Relaxed structures from a DFT study of VOCl3 adsorbed on bare Cu(111)

They can include metastable forms and reference structures, such as a clean host or a free molecule. Learned potentials proposed many of the starting structures, and made any amorphous part.

A slab (3 Cl, 64 Cu, 1 O and 1 V atoms), relaxed in r2SCAN+rVV10 with the first 32 atoms held:
69
Lattice="10.07 0 0 -5.035 8.7209 0 0 0 27" pbc="T T F"
Cu 0 1.454 5
Cu 2.518 1.454 5
Cu 5.035 1.454 5
Cu 7.553 1.454 5
Cu -1.259 3.634 5
Cu 1.259 3.634 5
Cu 3.776 3.634 5
Cu 6.294 3.634 5
Cu -2.518 5.814 5
Cu 0 5.814 5
Cu 2.518 5.814 5
Cu 5.035 5.814 5
Cu -3.776 7.994 5
Cu -1.259 7.994 5
Cu 1.259 7.994 5
Cu 3.776 7.994 5
Cu 1.259 0.727 7.056
Cu 3.776 0.727 7.056
Cu 6.294 0.727 7.056
Cu 8.811 0.727 7.056
Cu 0 2.907 7.056
Cu 2.518 2.907 7.056
Cu 5.035 2.907 7.056
Cu 7.553 2.907 7.056
Cu -1.259 5.087 7.056
Cu 1.259 5.087 7.056
Cu 3.776 5.087 7.056
Cu 6.294 5.087 7.056
Cu -2.518 7.267 7.056
Cu 0 7.267 7.056
Cu 2.518 7.267 7.056
Cu 5.035 7.267 7.056
Cu 2.47 0.004 9.128
Cu 4.997 0.021 9.085
Cu 7.534 0.012 9.104
Cu 10.037 0.004 9.104
Cu 1.232 2.196 9.091
Cu 3.75 2.2 9.085
Cu 6.252 2.216 9.108
Cu 8.78 2.21 9.111
Cu -0.041 4.378 9.107
Cu 2.491 4.384 9.085
Cu 5.018 4.397 9.139
Cu 7.519 4.356 9.119
Cu -1.286 6.566 9.069
Cu 1.221 6.562 9.094
Cu 3.753 6.562 9.107
Cu 6.26 6.56 9.099
Cu -0.016 1.484 11.085
Cu 2.491 1.482 11.123
Cu 4.977 1.466 11.111
Cu 7.492 1.476 11.1
Cu 3.715 3.645 11.107
Cu 1.25 3.651 11.11
Cu -2.524 5.843 11.063
Cu 2.445 5.824 11.094
Cu -0.038 5.862 11.126
Cu -1.291 8.014 11.142
Cu 1.193 8.029 11.116
Cu -1.252 3.628 11.197
Cu 6.241 3.657 11.241
Cu 4.979 5.829 11.17
Cu -3.783 8.041 11.184
Cu 3.674 8.05 11.161
Cl 4.91 7.36 13.006
O -1.046 3.88 13.217
V -2.263 4.936 13.291
Cl 5.955 3.763 13.658
Cl -1.828 6.651 14.526

A slab (3 Cl, 64 Cu, 1 O and 1 V atoms), relaxed in r2SCAN+rVV10 with the first 32 atoms held:
69
Lattice="10.07 0 0 -5.035 8.7209 0 0 0 27" pbc="T T F"
Cu 0 1.454 5
Cu 2.518 1.454 5
Cu 5.035 1.454 5
Cu 7.553 1.454 5
Cu -1.259 3.634 5
Cu 1.259 3.634 5
Cu 3.776 3.634 5
Cu 6.294 3.634 5
Cu -2.518 5.814 5
Cu 0 5.814 5
Cu 2.518 5.814 5
Cu 5.035 5.814 5
Cu -3.776 7.994 5
Cu -1.259 7.994 5
Cu 1.259 7.994 5
Cu 3.776 7.994 5
Cu 1.259 0.727 7.056
Cu 3.776 0.727 7.056
Cu 6.294 0.727 7.056
Cu 8.811 0.727 7.056
Cu 0 2.907 7.056
Cu 2.518 2.907 7.056
Cu 5.035 2.907 7.056
Cu 7.553 2.907 7.056
Cu -1.259 5.087 7.056
Cu 1.259 5.087 7.056
Cu 3.776 5.087 7.056
Cu 6.294 5.087 7.056
Cu -2.518 7.267 7.056
Cu 0 7.267 7.056
Cu 2.518 7.267 7.056
Cu 5.035 7.267 7.056
Cu 2.485 0.011 9.083
Cu 5.006 0.015 9.088
Cu 7.521 0.019 9.085
Cu 10.033 0.036 9.109
Cu 1.217 2.201 9.104
Cu 3.747 2.199 9.089
Cu 6.267 2.2 9.089
Cu 8.784 2.2 9.102
Cu -0.027 4.381 9.125
Cu 2.469 4.371 9.114
Cu 5.008 4.381 9.092
Cu 7.516 4.39 9.097
Cu -1.29 6.538 9.138
Cu 6.272 6.55 9.102
Cu 1.21 6.553 9.118
Cu 3.742 6.561 9.08
Cu 2.511 1.459 11.092
Cu 4.999 1.476 11.133
Cu 7.488 1.465 11.122
Cu 6.234 3.629 11.121
Cu -1.36 3.652 11.103
Cu 3.755 3.653 11.113
Cu 2.503 5.848 11.112
Cu 4.966 5.837 11.104
Cu -3.819 8.029 11.09
Cu -1.29 8.046 11.099
Cu 1.225 8.039 11.113
Cu 3.724 8.016 11.113
Cu -0.057 1.45 11.172
Cu 1.262 3.653 11.155
Cu -2.591 5.837 11.201
Cu -0.007 5.861 11.227
Cl 0.427 2.708 13.159
O 0.016 5.743 13.246
V -1.152 4.648 13.447
Cl -3.035 5.923 13.478
Cl -1.456 3.797 15.442

A slab (3 Cl, 64 Cu, 1 O and 1 V atoms), relaxed in r2SCAN+rVV10 with the first 32 atoms held:
69
Lattice="10.07 0 0 -5.035 8.7209 0 0 0 27" pbc="T T F"
Cu 0 1.454 5
Cu 2.518 1.454 5
Cu 5.035 1.454 5
Cu 7.553 1.454 5
Cu -1.259 3.634 5
Cu 1.259 3.634 5
Cu 3.776 3.634 5
Cu 6.294 3.634 5
Cu -2.518 5.814 5
Cu 0 5.814 5
Cu 2.518 5.814 5
Cu 5.035 5.814 5
Cu -3.776 7.994 5
Cu -1.259 7.994 5
Cu 1.259 7.994 5
Cu 3.776 7.994 5
Cu 1.259 0.727 7.056
Cu 3.776 0.727 7.056
Cu 6.294 0.727 7.056
Cu 8.811 0.727 7.056
Cu 0 2.907 7.056
Cu 2.518 2.907 7.056
Cu 5.035 2.907 7.056
Cu 7.553 2.907 7.056
Cu -1.259 5.087 7.056
Cu 1.259 5.087 7.056
Cu 3.776 5.087 7.056
Cu 6.294 5.087 7.056
Cu -2.518 7.267 7.056
Cu 0 7.267 7.056
Cu 2.518 7.267 7.056
Cu 5.035 7.267 7.056
Cu 2.485 0.008 9.104
Cu 4.988 0.011 9.113
Cu 7.52 0.018 9.08
Cu 10.05 0.009 9.109
Cu 1.224 2.2 9.082
Cu 3.747 2.197 9.088
Cu 6.267 2.204 9.093
Cu 8.775 2.212 9.103
Cu -0.05 4.391 9.14
Cu 2.485 4.384 9.089
Cu 5.006 4.38 9.091
Cu 7.526 4.369 9.093
Cu -1.285 6.561 9.125
Cu 1.21 6.551 9.12
Cu 3.743 6.56 9.086
Cu 6.268 6.564 9.094
Cu -0.034 1.474 11.093
Cu 2.482 1.514 11.093
Cu 5.001 1.498 11.112
Cu 7.497 1.458 11.105
Cu 1.246 3.649 11.101
Cu 3.736 3.661 11.129
Cu 6.218 3.659 11.126
Cu -2.596 5.794 11.094
Cu 2.498 5.839 11.115
Cu 4.974 5.827 11.117
Cu 1.238 8.039 11.113
Cu 3.728 8.016 11.116
Cu -1.316 3.638 11.198
Cu -0.004 5.851 11.23
Cu -3.845 8.016 11.171
Cu -1.282 8.06 11.155
Cl -2.488 7.846 13.174
O -0.108 5.917 13.252
V -1.659 5.513 13.447
Cl -1.579 3.231 13.467
Cl -2.528 5.654 15.453

A slab (3 Cl, 64 Cu, 1 O and 1 V atoms), relaxed in r2SCAN+rVV10 with the first 32 atoms held:
69
Lattice="10.07 0 0 -5.035 8.7209 0 0 0 27" pbc="T T F"
Cu 0 1.454 5
Cu 2.518 1.454 5
Cu 5.035 1.454 5
Cu 7.553 1.454 5
Cu -1.259 3.634 5
Cu 1.259 3.634 5
Cu 3.776 3.634 5
Cu 6.294 3.634 5
Cu -2.518 5.814 5
Cu 0 5.814 5
Cu 2.518 5.814 5
Cu 5.035 5.814 5
Cu -3.776 7.994 5
Cu -1.259 7.994 5
Cu 1.259 7.994 5
Cu 3.776 7.994 5
Cu 1.259 0.727 7.056
Cu 3.776 0.727 7.056
Cu 6.294 0.727 7.056
Cu 8.811 0.727 7.056
Cu 0 2.907 7.056
Cu 2.518 2.907 7.056
Cu 5.035 2.907 7.056
Cu 7.553 2.907 7.056
Cu -1.259 5.087 7.056
Cu 1.259 5.087 7.056
Cu 3.776 5.087 7.056
Cu 6.294 5.087 7.056
Cu -2.518 7.267 7.056
Cu 0 7.267 7.056
Cu 2.518 7.267 7.056
Cu 5.035 7.267 7.056
Cu 2.522 0.051 9.049
Cu 6.253 6.519 9.048
Cu 4.998 0.003 9.116
Cu 10.003 0.032 9.082
Cu 1.229 2.188 9.113
Cu 3.733 2.193 9.117
Cu 6.258 2.191 9.085
Cu 8.784 2.187 9.113
Cu -0.034 4.374 9.092
Cu 2.485 4.379 9.091
Cu 4.999 4.381 9.098
Cu 7.51 4.384 9.107
Cu -1.32 6.559 9.137
Cu 1.225 6.557 9.095
Cu 2.494 8.717 9.132
Cu 3.759 6.569 9.156
Cu -3.777 8.01 10.877
Cu 4.995 1.464 11.126
Cu 7.494 1.476 11.123
Cu 6.242 3.61 11.107
Cu -1.304 3.662 11.102
Cu 1.217 3.695 11.112
Cu 3.725 3.654 11.098
Cu -0.044 5.838 11.13
Cu 2.458 5.837 11.127
Cu 1.199 8.006 11.134
Cu -0.055 1.497 11.171
Cu 2.487 1.481 11.205
Cu -2.559 5.827 11.21
Cu 4.989 5.809 11.171
Cu -1.316 8.018 11.216
Cu 3.741 8.02 11.28
V -3.628 8.004 13.199
Cl 1.228 1.686 13.272
Cl 6.21 5.606 13.279
Cl 4.072 8.033 13.628
O -2.17 7.988 13.815

A slab (3 Cl, 64 Cu, 1 O and 1 V atoms, net moment 1.1 μB), relaxed in r2SCAN+rVV10 with the first 32 atoms held:
69
Lattice="10.07 0 0 -5.035 8.7209 0 0 0 27" pbc="T T F"
Cu 0 1.454 5
Cu 2.518 1.454 5
Cu 5.035 1.454 5
Cu 7.553 1.454 5
Cu -1.259 3.634 5
Cu 1.259 3.634 5
Cu 3.776 3.634 5
Cu 6.294 3.634 5
Cu -2.518 5.814 5
Cu 0 5.814 5
Cu 2.518 5.814 5
Cu 5.035 5.814 5
Cu -3.776 7.994 5
Cu -1.259 7.994 5
Cu 1.259 7.994 5
Cu 3.776 7.994 5
Cu 1.259 0.727 7.056
Cu 3.776 0.727 7.056
Cu 6.294 0.727 7.056
Cu 8.811 0.727 7.056
Cu 0 2.907 7.056
Cu 2.518 2.907 7.056
Cu 5.035 2.907 7.056
Cu 7.553 2.907 7.056
Cu -1.259 5.087 7.056
Cu 1.259 5.087 7.056
Cu 3.776 5.087 7.056
Cu 6.294 5.087 7.056
Cu -2.518 7.267 7.056
Cu 0 7.267 7.056
Cu 2.518 7.267 7.056
Cu 5.035 7.267 7.056
Cu 2.49 0.003 9.106
Cu 4.985 0.008 9.116
Cu 7.52 0.02 9.084
Cu 10.046 0.024 9.122
Cu 1.217 2.195 9.094
Cu 3.748 2.197 9.088
Cu 6.268 2.2 9.095
Cu 8.777 2.197 9.095
Cu -0.037 4.384 9.117
Cu 2.485 4.381 9.091
Cu 5.006 4.378 9.089
Cu 7.525 4.38 9.103
Cu -1.28 6.556 9.129
Cu 1.217 6.554 9.112
Cu 3.747 6.563 9.079
Cu 6.271 6.56 9.091
Cu 2.488 1.496 11.097
Cu 4.994 1.488 11.124
Cu 7.482 1.454 11.114
Cu -1.344 3.646 11.129
Cu 1.26 3.649 11.092
Cu 3.741 3.654 11.127
Cu 6.219 3.655 11.13
Cu -2.595 5.792 11.128
Cu 2.511 5.84 11.113
Cu 4.968 5.826 11.104
Cu -3.847 8.024 11.147
Cu 1.23 8.035 11.114
Cu 3.722 8.012 11.112
Cu -0.042 1.48 11.152
Cu 0.029 5.838 11.197
Cu -1.284 8.05 11.172
O 0.081 5.692 13.214
Cl -2.513 7.305 13.15
Cl -0.915 2.731 13.28
V -1.415 5.091 13.408
Cl -2.363 4.857 15.382

A slab (3 Cl, 64 Cu, 1 O and 1 V atoms, net moment 0.8 μB), relaxed in rev-vdW-DF2 with the first 32 atoms held:
69
Lattice="10.204 0 0 -5.102 8.8369 0 0 0 27.3591" pbc="T T F"
Cu 0 1.473 5.066
Cu 2.551 1.473 5.066
Cu 5.102 1.473 5.066
Cu 7.653 1.473 5.066
Cu -1.276 3.682 5.066
Cu 1.276 3.682 5.066
Cu 3.826 3.682 5.066
Cu 6.378 3.682 5.066
Cu -2.551 5.891 5.066
Cu 0 5.891 5.066
Cu 2.551 5.891 5.066
Cu 5.102 5.891 5.066
Cu -3.826 8.1 5.066
Cu -1.276 8.1 5.066
Cu 1.276 8.1 5.066
Cu 3.826 8.1 5.066
Cu 1.276 0.737 7.15
Cu 3.826 0.737 7.15
Cu 6.378 0.737 7.15
Cu 8.928 0.737 7.15
Cu 0 2.946 7.15
Cu 2.551 2.946 7.15
Cu 5.102 2.946 7.15
Cu 7.653 2.946 7.15
Cu -1.276 5.155 7.15
Cu 1.276 5.155 7.15
Cu 3.826 5.155 7.15
Cu 6.378 5.155 7.15
Cu -2.551 7.364 7.15
Cu 0 7.364 7.15
Cu 2.552 7.364 7.15
Cu 5.102 7.364 7.15
Cu 2.521 0.007 9.223
Cu 5.056 0.009 9.233
Cu 7.624 0.018 9.2
Cu 10.187 0.008 9.228
Cu 1.243 2.229 9.2
Cu 3.8 2.226 9.205
Cu 6.354 2.23 9.212
Cu 8.896 2.239 9.222
Cu 2.521 4.441 9.208
Cu 5.074 4.436 9.21
Cu 7.63 4.423 9.208
Cu -1.296 6.648 9.242
Cu 1.231 6.637 9.236
Cu 3.795 6.646 9.203
Cu 6.351 6.652 9.205
Cu -0.049 4.446 9.261
Cu -0.027 1.49 11.242
Cu 2.521 1.529 11.236
Cu 1.269 3.692 11.249
Cu -2.628 5.87 11.215
Cu 5.071 1.51 11.261
Cu 7.603 1.475 11.254
Cu -1.328 3.686 11.345
Cu 3.791 3.706 11.277
Cu 6.306 3.703 11.273
Cu 2.539 5.913 11.261
Cu 5.048 5.902 11.261
Cu -3.888 8.116 11.317
Cu 1.26 8.143 11.26
Cu 3.785 8.12 11.266
Cu -1.299 8.156 11.305
Cu 0.007 5.922 11.368
O -0.07 5.975 13.415
Cl -2.506 7.922 13.371
Cl -1.674 3.309 13.622
V -1.646 5.635 13.628
Cl -2.403 5.72 15.697

A slab (3 Cl, 64 Cu, 1 O and 1 V atoms, net moment 0.9 μB), relaxed in vdW-DF2 with the first 32 atoms held:
69
Lattice="10.6168 0 0 -5.3084 9.1944 0 0 0 28.4661" pbc="T T F"
Cu 0 1.533 5.271
Cu 2.655 1.533 5.271
Cu 5.308 1.533 5.271
Cu 7.963 1.533 5.271
Cu -1.327 3.831 5.271
Cu 1.327 3.831 5.271
Cu 3.981 3.831 5.271
Cu 6.636 3.831 5.271
Cu -2.655 6.13 5.271
Cu 0 6.13 5.271
Cu 2.655 6.13 5.271
Cu 5.308 6.13 5.271
Cu -3.981 8.428 5.271
Cu -1.327 8.428 5.271
Cu 1.327 8.428 5.271
Cu 3.981 8.428 5.271
Cu 1.327 0.766 7.439
Cu 3.981 0.766 7.439
Cu 6.636 0.766 7.439
Cu 9.289 0.766 7.439
Cu 0 3.065 7.439
Cu 2.655 3.065 7.439
Cu 5.308 3.065 7.439
Cu 7.963 3.065 7.439
Cu -1.327 5.363 7.439
Cu 1.327 5.363 7.439
Cu 3.981 5.363 7.439
Cu 6.636 5.363 7.439
Cu -2.655 7.662 7.439
Cu 0 7.662 7.439
Cu 2.655 7.662 7.439
Cu 5.308 7.662 7.439
Cu 2.631 0.013 9.567
Cu 5.288 0.012 9.571
Cu 7.945 0.013 9.566
Cu 10.591 0.014 9.565
Cu 1.303 2.315 9.568
Cu 3.959 2.314 9.578
Cu 6.616 2.315 9.573
Cu 9.268 2.33 9.593
Cu -2.663 4.621 9.635
Cu 2.631 4.614 9.57
Cu 5.288 4.613 9.571
Cu -1.346 6.894 9.646
Cu 1.285 6.901 9.607
Cu 3.957 6.915 9.564
Cu 6.626 6.905 9.588
Cu -0.038 4.628 9.651
Cu -0.007 1.525 11.703
Cu 7.923 1.527 11.705
Cu 2.635 1.554 11.732
Cu 5.28 1.557 11.734
Cu 1.348 3.82 11.694
Cu 3.96 3.842 11.734
Cu 6.575 3.827 11.706
Cu 2.669 6.145 11.705
Cu 5.253 6.142 11.702
Cu 3.959 8.446 11.721
Cu -4.018 8.476 11.698
Cu -1.354 8.503 11.69
Cu 1.321 8.482 11.704
Cu -1.362 3.794 11.796
Cu -2.736 6.163 11.785
Cu 0.024 6.176 11.828
O 0.102 6.267 13.898
Cl -1.254 3.458 14.433
Cl -3.02 6.489 14.403
V -0.959 5.664 15.019
Cl -0.539 5.952 17.161

The free adsorbate (3 Cl, 1 O and 1 V atoms), relaxed in rev-vdW-DF2:
5
pbc="F F F"
V -0.059 -0.034 -0.055
O -1.124 -0.656 -1.028
Cl 1.862 -0.154 -0.999
Cl -0.6 2.008 0.313
Cl -0.08 -1.164 1.769

The free adsorbate (3 Cl, 1 O and 1 V atoms), relaxed in vdW-DF2:
5
pbc="F F F"
V -0.066 -0.038 -0.06
O -1.146 -0.669 -1.048
Cl 1.891 -0.153 -1.008
Cl -0.603 2.037 0.321
Cl -0.077 -1.177 1.796
